Relaxed point defects in Ga2In4SbAs5 (Pmm2)

Each is one defect in a periodic cell, named by the atoms that it adds and removes. Nearby atoms may have rearranged, and its site needn't be the most stable one. Unless it was free, the lattice is the bulk crystal's, which may come from another functional.

Sb in place of one As atom (As39Ga16In32Sb9, charge +2), relaxed in r2SCAN:
96
Lattice="-8.5313 0 -12.1084 -8.5313 0 12.1084 -8.5313 12.7827 0" pbc="T T T"
As -10.682 4.453 -10.563
As -14.931 8.37 -10.524
In -10.778 2.253 -9.125
Ga -14.927 6.391 -9.062
Ga -10.666 6.405 -9.059
In -14.919 10.553 -9.042
As -12.796 6.399 -7.71
As -12.828 2.12 -7.503
Sb -8.531 2.114 -7.505
As -17.061 10.626 -7.516
As -12.793 10.679 -7.505
Ga -17.061 12.644 -6.127
In -12.795 4.335 -6.024
In -17.062 8.422 -6.029
In -12.794 8.465 -6.024
In -8.53 4.443 -5.941
Sb -19.213 12.767 -4.667
Sb -14.909 12.766 -4.666
As -14.928 4.419 -4.47
As -19.192 8.368 -4.48
As -14.931 8.368 -4.48
As -10.661 8.382 -4.474
As -10.683 4.441 -4.443
As -6.378 4.441 -4.442
In -14.925 2.238 -2.983
In -10.657 2.236 -2.982
In -6.403 2.236 -2.982
Ga -19.195 6.398 -3.007
Ga -14.928 6.397 -3.006
Ga -10.669 6.419 -2.991
Ga -6.391 6.42 -2.991
In -19.2 10.53 -2.97
In -14.922 10.529 -2.969
In -10.663 10.559 -2.983
As -17.062 6.403 -1.661
As -12.799 6.417 -1.658
As -8.53 6.404 -1.652
As -17.061 2.119 -1.456
As -12.793 2.115 -1.454
As -4.267 2.114 -1.454
As -21.329 10.662 -1.451
As -17.062 10.675 -1.451
As -12.794 10.661 -1.451
As -8.53 10.682 -1.451
As -8.53 2.115 -1.445
Ga -8.529 0.001 -0.156
Ga -21.316 12.777 -0.177
Ga -12.806 12.776 -0.177
In -17.061 4.334 0.021
In -12.778 4.343 0.005
In -8.53 4.334 0.031
In -4.282 4.344 0.005
In -21.326 8.463 0.044
In -17.062 8.463 0.034
In -12.798 8.462 0.044
In -8.53 8.469 0.032
Sb -23.443 12.772 1.335
Sb -10.679 12.772 1.335
Sb -10.663 0.006 1.357
Sb -6.396 0.006 1.357
As -14.91 4.452 1.546
As -10.664 4.417 1.579
As -6.397 4.417 1.579
As -19.191 8.384 1.587
As -14.933 8.384 1.587
As -10.662 8.37 1.584
In -14.813 2.252 2.984
Ga -14.925 6.405 3.05
Ga -10.665 6.391 3.047
In -10.645 2.236 3.068
In -6.414 2.236 3.068
In -19.192 10.566 3.072
In -14.931 10.566 3.072
In -10.671 10.553 3.066
As -17.062 6.43 4.395
As -12.796 6.399 4.398
As -8.53 6.37 4.39
As -12.763 2.12 4.606
As -8.53 2.113 4.607
As -17.061 10.699 4.604
As -12.798 10.679 4.603
Ga -12.796 0.005 5.894
Ga -8.529 0.016 5.91
Ga -4.263 0.005 5.894
In -12.796 4.335 6.084
In -8.53 4.32 6.092
In -17.062 8.492 6.084
In -12.798 8.465 6.084
Sb -10.667 0.007 7.419
Sb -6.392 0.007 7.419
As -10.664 4.419 7.639
As -14.932 8.382 7.634
In -10.666 2.238 9.126
In -14.928 10.559 9.126
As -12.793 6.418 10.451
Ga -8.529 0.012 11.947

In in place of one Ga atom (As40Ga15In33Sb8, charge +2), relaxed in r2SCAN:
96
Lattice="-8.5313 0 -12.1084 -8.5313 0 12.1084 -8.5313 12.7827 0" pbc="T T T"
As -10.666 4.447 -10.552
As -14.922 8.34 -10.548
In -10.679 2.266 -9.077
Ga -14.927 6.378 -9.065
Ga -10.662 6.407 -9.064
In -14.904 10.52 -9.07
As -12.795 6.392 -7.717
As -8.529 2.243 -7.591
As -17.062 10.538 -7.594
As -12.794 2.113 -7.519
As -12.794 10.671 -7.509
In -17.058 12.78 -6.228
In -12.795 4.324 -6.033
In -8.529 4.376 -6.025
In -17.061 8.406 -6.026
In -12.794 8.458 -6.029
Sb -10.782 0 -4.626
Sb -6.281 0 -4.62
As -14.927 4.407 -4.481
As -10.664 4.418 -4.478
As -6.395 4.419 -4.477
As -19.195 8.364 -4.479
As -14.927 8.364 -4.478
As -10.662 8.375 -4.478
In -14.925 2.228 -2.99
In -10.68 2.253 -2.966
In -6.379 2.254 -2.962
Ga -19.193 6.386 -3.015
Ga -14.928 6.384 -3.016
Ga -10.662 6.397 -3.014
Ga -6.396 6.399 -3.016
In -19.211 10.529 -2.966
In -14.91 10.527 -2.961
In -10.66 10.551 -2.983
As -17.06 6.393 -1.669
As -12.796 6.389 -1.675
As -8.528 6.39 -1.669
As -17.057 2.109 -1.454
As -8.531 2.111 -1.46
As -17.062 10.671 -1.46
As -8.525 10.674 -1.454
As -12.809 2.116 -1.438
As -4.248 2.118 -1.436
As -21.341 10.667 -1.438
As -12.78 10.665 -1.435
Ga -12.8 0 -0.154
Ga -8.53 0 -0.167
Ga -4.256 0.001 -0.153
In -17.057 4.329 0.018
In -12.793 4.337 0.021
In -8.531 4.326 0.022
In -4.265 4.341 0.02
In -21.324 8.446 0.021
In -12.798 8.441 0.019
In -17.062 8.457 0.022
In -8.526 8.454 0.018
Sb -6.398 0 1.349
Sb -14.931 0 1.368
Sb -10.661 0 1.352
Sb -2.123 0 1.364
As -14.922 4.441 1.561
As -10.664 4.405 1.573
As -6.396 4.409 1.57
As -10.667 8.336 1.556
As -19.195 8.378 1.573
As -14.928 8.374 1.57
In -14.904 2.262 3.04
Ga -14.927 6.404 3.044
Ga -10.662 6.376 3.044
In -10.682 10.517 3.03
In -10.663 2.228 3.063
In -6.398 2.23 3.058
In -19.194 10.555 3.064
In -14.93 10.553 3.058
As -17.06 6.428 4.39
As -12.795 6.391 4.391
As -8.529 6.354 4.389
As -12.793 2.111 4.6
As -8.528 2.101 4.59
As -17.061 10.681 4.59
As -12.795 10.67 4.589
Ga -12.758 0 5.891
Ga -8.526 0 5.89
Ga -4.294 0 5.873
In -12.793 4.325 6.079
In -8.529 4.301 6.082
In -17.061 8.481 6.083
In -12.795 8.459 6.076
Sb -10.64 0 7.415
Sb -6.407 0 7.406
As -10.661 4.408 7.63
As -14.928 8.376 7.628
In -10.66 2.231 9.125
In -14.926 10.554 9.119
As -12.795 6.394 10.433
Ga -8.526 0 11.949

Sb in place of one In atom (As40Ga16In31Sb9, charge +2), relaxed in r2SCAN:
96
Lattice="-8.5313 0 -12.1084 -8.5313 0 12.1084 -8.5313 12.7827 0" pbc="T T T"
As -10.679 4.432 -10.504
As -14.931 8.383 -10.527
In -10.709 2.236 -9.086
Ga -14.93 6.408 -9.056
Ga -10.677 6.409 -9.054
In -14.93 10.491 -8.966
As -12.8 6.404 -7.691
As -12.793 2.115 -7.479
As -8.549 2.109 -7.48
As -17.078 10.66 -7.485
As -12.781 10.66 -7.485
Ga -17.034 12.739 -6.192
In -12.803 4.336 -6.02
In -8.516 4.395 -5.986
In -17.065 8.453 -5.994
In -12.795 8.453 -5.995
Sb -10.665 0.023 -4.692
Sb -6.398 0.001 -4.651
As -14.931 4.42 -4.456
As -10.668 4.414 -4.462
As -6.4 4.418 -4.431
As -19.195 8.38 -4.432
As -14.93 8.367 -4.444
As -10.667 8.38 -4.432
In -14.93 2.238 -2.997
In -10.646 2.24 -2.981
In -6.398 2.236 -2.956
Ga -19.2 6.39 -2.998
Ga -14.93 6.388 -2.998
Ga -10.66 6.39 -2.998
Ga -6.398 6.41 -2.989
In -14.93 10.537 -2.968
In -19.184 10.572 -2.975
In -10.676 10.572 -2.976
As -17.056 6.389 -1.63
As -12.804 6.39 -1.629
As -8.532 6.399 -1.636
As -17.065 2.117 -1.456
As -12.796 2.117 -1.455
As -8.532 2.111 -1.422
As -4.265 2.111 -1.422
As -21.338 10.698 -1.425
As -17.06 10.68 -1.427
As -12.8 10.68 -1.427
As -8.523 10.698 -1.426
Ga -12.734 0.033 -0.171
Ga -4.284 0.002 -0.15
Ga -8.513 0.002 -0.15
In -17.12 4.305 0.019
In -12.74 4.305 0.02
In -8.515 4.331 0.037
In -4.282 4.331 0.037
In -21.32 8.469 0.035
In -17.069 8.464 0.04
In -12.792 8.464 0.04
In -8.541 8.469 0.035
Sb -23.461 12.721 1.351
Sb -19.176 12.77 1.386
Sb -14.93 12.771 1.398
Sb -10.683 12.767 1.385
As -14.93 4.42 1.609
As -10.65 4.432 1.605
As -6.399 4.425 1.61
As -14.931 8.329 1.593
As -19.195 8.374 1.598
As -10.666 8.374 1.598
In -10.62 2.237 3.024
Sb -14.932 2.215 3.069
In -6.399 2.237 3.069
Ga -14.93 6.42 3.129
Ga -10.651 6.409 3.055
In -19.182 10.54 3.081
In -14.93 10.524 3.079
In -10.677 10.539 3.082
As -17.078 6.419 4.426
As -12.782 6.419 4.426
As -8.529 6.405 4.418
As -12.782 2.109 4.627
As -8.536 2.115 4.63
As -17.059 10.675 4.623
As -12.801 10.676 4.623
Ga -8.527 0.002 5.894
Ga -4.271 0.002 5.895
Ga -21.356 12.739 5.915
In -8.527 4.337 6.089
In -12.815 4.394 6.122
In -17.067 8.486 6.12
In -12.793 8.486 6.119
Sb -10.664 0.022 7.416
Sb -6.399 0.007 7.429
As -10.662 4.414 7.646
As -14.93 8.38 7.667
In -10.683 2.24 9.126
In -14.93 10.566 9.126
As -12.796 6.399 10.473
Ga -8.593 0.033 11.936

Ga in place of one As atom (As39Ga17In32Sb8, charge -2), relaxed in r2SCAN:
96
Lattice="-8.5313 0 -12.1084 -8.5313 0 12.1084 -8.5313 12.7827 0" pbc="T T T"
As -10.692 4.419 -10.544
As -14.925 8.36 -10.53
In -10.632 2.259 -9.042
Ga -14.92 6.391 -9.049
In -14.923 10.538 -9.048
As -12.792 6.391 -7.729
As -12.787 2.115 -7.507
As -8.531 2.086 -7.463
As -17.063 10.632 -7.512
As -12.787 10.667 -7.507
Ga -17.063 12.751 -6.256
In -8.531 4.43 -6.1
In -12.77 4.341 -6.025
In -17.063 8.441 -6.021
In -12.77 8.442 -6.025
Sb -19.188 12.776 -4.703
Sb -14.937 12.776 -4.703
As -14.922 4.416 -4.468
As -10.646 4.395 -4.451
As -19.204 8.366 -4.469
As -14.922 8.367 -4.468
As -10.646 8.388 -4.45
As -6.417 4.394 -4.45
In -14.926 2.228 -2.997
In -10.668 2.227 -2.997
In -6.394 2.226 -2.996
Ga -19.194 6.391 -3.008
Ga -14.931 6.391 -3.008
Ga -10.674 6.391 -3.03
In -19.198 10.554 -2.998
In -14.926 10.554 -2.997
In -10.669 10.557 -2.997
As -12.791 6.392 -1.653
As -8.531 6.392 -1.653
As -17.063 6.391 -1.645
As -17.063 2.105 -1.453
As -12.793 2.082 -1.453
As -4.269 2.082 -1.453
As -21.332 10.701 -1.453
As -17.063 10.677 -1.453
As -12.793 10.701 -1.453
As -8.531 2.095 -1.45
As -8.532 10.688 -1.45
Ga -17.062 12.779 -0.156
Ga -12.796 0 -0.144
Ga -4.265 0.001 -0.144
In -17.063 4.316 0.045
In -12.803 4.303 0.004
In -8.532 4.319 0.023
In -4.261 4.303 0.005
In -21.323 8.481 0.005
In -17.064 8.467 0.045
In -12.803 8.48 0.004
In -8.532 8.464 0.023
Sb -14.932 0.005 1.385
Sb -2.13 0.005 1.385
Sb -19.193 12.778 1.385
Sb -14.932 12.778 1.385
As -14.904 4.421 1.564
As -10.67 4.423 1.578
As -6.394 4.423 1.578
As -19.223 8.363 1.564
As -14.904 8.363 1.564
As -10.67 8.36 1.578
In -10.671 2.244 3.06
In -6.391 2.245 3.06
In -14.962 2.259 3.066
Ga -19.128 6.39 3.073
Ga -14.997 6.392 3.073
Ga -10.673 6.391 3.06
In -19.164 10.523 3.066
In -14.962 10.524 3.066
In -10.672 10.538 3.06
Ga -17.063 6.392 4.346
As -12.802 6.392 4.38
As -8.531 6.392 4.389
As -12.807 2.116 4.601
As -8.531 2.152 4.597
As -17.063 10.697 4.645
As -12.808 10.667 4.601
Ga -12.797 0 5.877
Ga -8.531 0.032 5.853
Ga -4.265 0 5.877
In -17.063 8.354 6.009
In -12.824 4.341 6.083
In -8.531 4.343 6.087
In -12.824 8.442 6.083
Sb -10.657 0.007 7.405
Sb -6.406 0.007 7.405
As -10.673 4.417 7.64
As -14.948 8.389 7.658
In -10.667 2.229 9.111
Ga -14.919 6.392 9.078
In -14.925 10.557 9.112
As -12.803 6.392 10.457
Ga -8.531 0.004 11.952

Ga in place of one Sb atom (As40Ga17In32Sb7, charge -2), relaxed in r2SCAN:
96
Lattice="-8.5313 0 -12.1084 -8.5313 0 12.1084 -8.5313 12.7827 0" pbc="T T T"
As -10.653 4.4 -10.518
As -14.93 8.388 -10.483
In -14.929 10.752 -9.204
Ga -10.663 6.389 -9.076
In -10.636 2.201 -9.038
As -12.799 6.388 -7.707
As -12.788 2.101 -7.501
As -8.487 2.106 -7.518
As -17.018 10.671 -7.517
As -12.841 10.671 -7.518
Ga -17.069 12.78 -6.237
In -12.793 4.319 -6.027
In -8.528 4.298 -6.044
In -17.06 8.479 -6.043
In -12.8 8.48 -6.043
Sb -19.187 12.78 -4.683
Sb -14.928 12.781 -4.691
As -14.93 4.411 -4.466
As -10.656 4.413 -4.469
As -6.399 4.412 -4.467
As -19.188 8.364 -4.468
As -14.93 8.368 -4.467
As -10.672 8.363 -4.469
In -14.93 2.24 -2.959
In -10.683 2.234 -2.984
In -6.398 2.224 -2.99
Ga -19.196 6.389 -3.013
Ga -14.929 6.392 -3.012
Ga -10.662 6.389 -3.013
Ga -6.398 6.387 -3.012
In -19.215 10.544 -2.984
In -10.644 10.543 -2.984
In -14.929 10.556 -2.989
As -17.065 6.392 -1.644
As -12.794 6.392 -1.644
As -8.532 6.388 -1.641
As -17.069 2.089 -1.431
As -12.792 2.088 -1.431
As -8.535 2.098 -1.447
As -4.262 2.098 -1.446
As -21.322 10.691 -1.43
As -17.067 10.68 -1.448
As -12.792 10.68 -1.447
As -8.538 10.691 -1.43
Ga -16.881 -0.001 -0.06
Ga -12.978 -0.001 -0.06
Ga -17.087 12.78 -0.138
Ga -12.772 12.78 -0.136
In -17.033 4.305 0.028
In -12.827 4.305 0.027
In -8.54 4.312 0.032
In -4.258 4.313 0.032
In -21.36 8.476 0.03
In -17.073 8.466 0.031
In -12.787 8.466 0.032
In -8.5 8.476 0.031
Ga -23.461 12.777 1.324
Sb -19.246 12.781 1.337
Sb -10.613 12.78 1.338
Sb -14.93 12.781 1.362
As -14.93 4.389 1.621
As -10.676 4.4 1.591
As -6.399 4.395 1.588
As -19.208 8.378 1.592
As -14.93 8.382 1.586
As -10.652 8.378 1.592
In -14.929 2.024 2.902
Ga -14.929 6.383 3.018
Ga -10.664 6.388 3.032
Ga -6.398 6.391 3.022
In -10.691 2.201 3.07
In -6.398 2.218 3.072
In -19.223 10.578 3.069
In -14.93 10.557 3.069
In -10.635 10.577 3.07
As -17.058 6.389 4.4
As -12.8 6.389 4.4
As -8.529 6.387 4.401
As -12.841 2.106 4.59
As -8.54 2.101 4.608
As -17.071 10.675 4.606
As -12.789 10.675 4.606
Ga -21.321 12.78 5.869
Ga -17.06 12.779 5.905
Ga -12.801 12.779 5.904
In -12.8 4.298 6.065
In -8.535 4.319 6.081
In -17.067 8.458 6.079
In -12.793 8.458 6.079
Sb -19.206 12.78 7.426
Sb -14.93 12.78 7.443
As -10.672 4.414 7.639
As -14.93 8.367 7.641
In -10.646 2.234 9.125
In -14.93 10.538 9.15
As -12.796 6.387 10.467
